Relaxed surfaces of AcTe3 (Cmcm)

Miller indices refer to the conventional cell with roughly a = 4.5 Å, b = 27.2 Å, c = 4.5 Å. A slab's termination, or an adsorbate's site, needn't be the most stable one. Unless it was free, the lattice is the bulk crystal's, which may come from another functional.

A (010) slab (2 Ac and 6 Te atoms), relaxed in r2SCAN+rVV10:
8
Lattice="4.4804 0 0 0 4.4802 0 0 0 25.7271" pbc="T T F"
Te 2.24 1.12 7.9
Te 0 3.36 7.904
Ac 2.24 3.36 10.627
Te 0 1.12 11.625
Te 2.24 3.36 14.102
Ac 0 1.12 15.1
Te 2.24 1.12 17.823
Te 0 3.36 17.827
